Relaxed crystal structures

CdTi2O5 (Cmcm), relaxed in r2SCAN:
{"group": "Cmcm", "cell": {"a": 3.674, "b": 10.117, "c": 9.952}, "sites": [["Cd", "4c", 0, 0.0841, 0.25], ["Ti", "8f", 0, 0.363, 0.0664], ["O", "4c", 0, 0.3039, 0.25], ["O", "8f", 0, 0.1735, 0.5323], ["O", "8f", 0, 0.46, 0.6179]]}

BaTi2O5 (Cmcm), relaxed in r2SCAN:
{"group": "Cmcm", "cell": {"a": 4.017, "b": 9.978, "c": 10.259}, "sites": [["Ba", "4c", 0, 0.0594, 0.25], ["Ti", "8f", 0, 0.3575, 0.0558], ["O", "4c", 0, 0.3285, 0.25], ["O", "8f", 0, 0.1753, 0.5351], ["O", "8f", 0, 0.4541, 0.6028]]}

Ti2SnO5 (Cmcm), relaxed in r2SCAN:
{"group": "Cmcm", "cell": {"a": 3.882, "b": 9.908, "c": 10.006}, "sites": [["Sn", "4c", 0, 0.0803, 0.25], ["Ti", "8f", 0, 0.3597, 0.0572], ["O", "4c", 0, 0.3012, 0.25], ["O", "8f", 0, 0.1729, 0.5291], ["O", "8f", 0, 0.4556, 0.6124]]}

MgTi2O5 (Cmcm), relaxed in r2SCAN:
{"group": "Cmcm", "cell": {"a": 3.599, "b": 10.037, "c": 9.735}, "sites": [["Mg", "4c", 0, 0.0919, 0.25], ["Ti", "8f", 0, 0.3652, 0.0674], ["O", "4c", 0, 0.2908, 0.25], ["O", "8f", 0, 0.1693, 0.5258], ["O", "8f", 0, 0.4598, 0.6249]]}
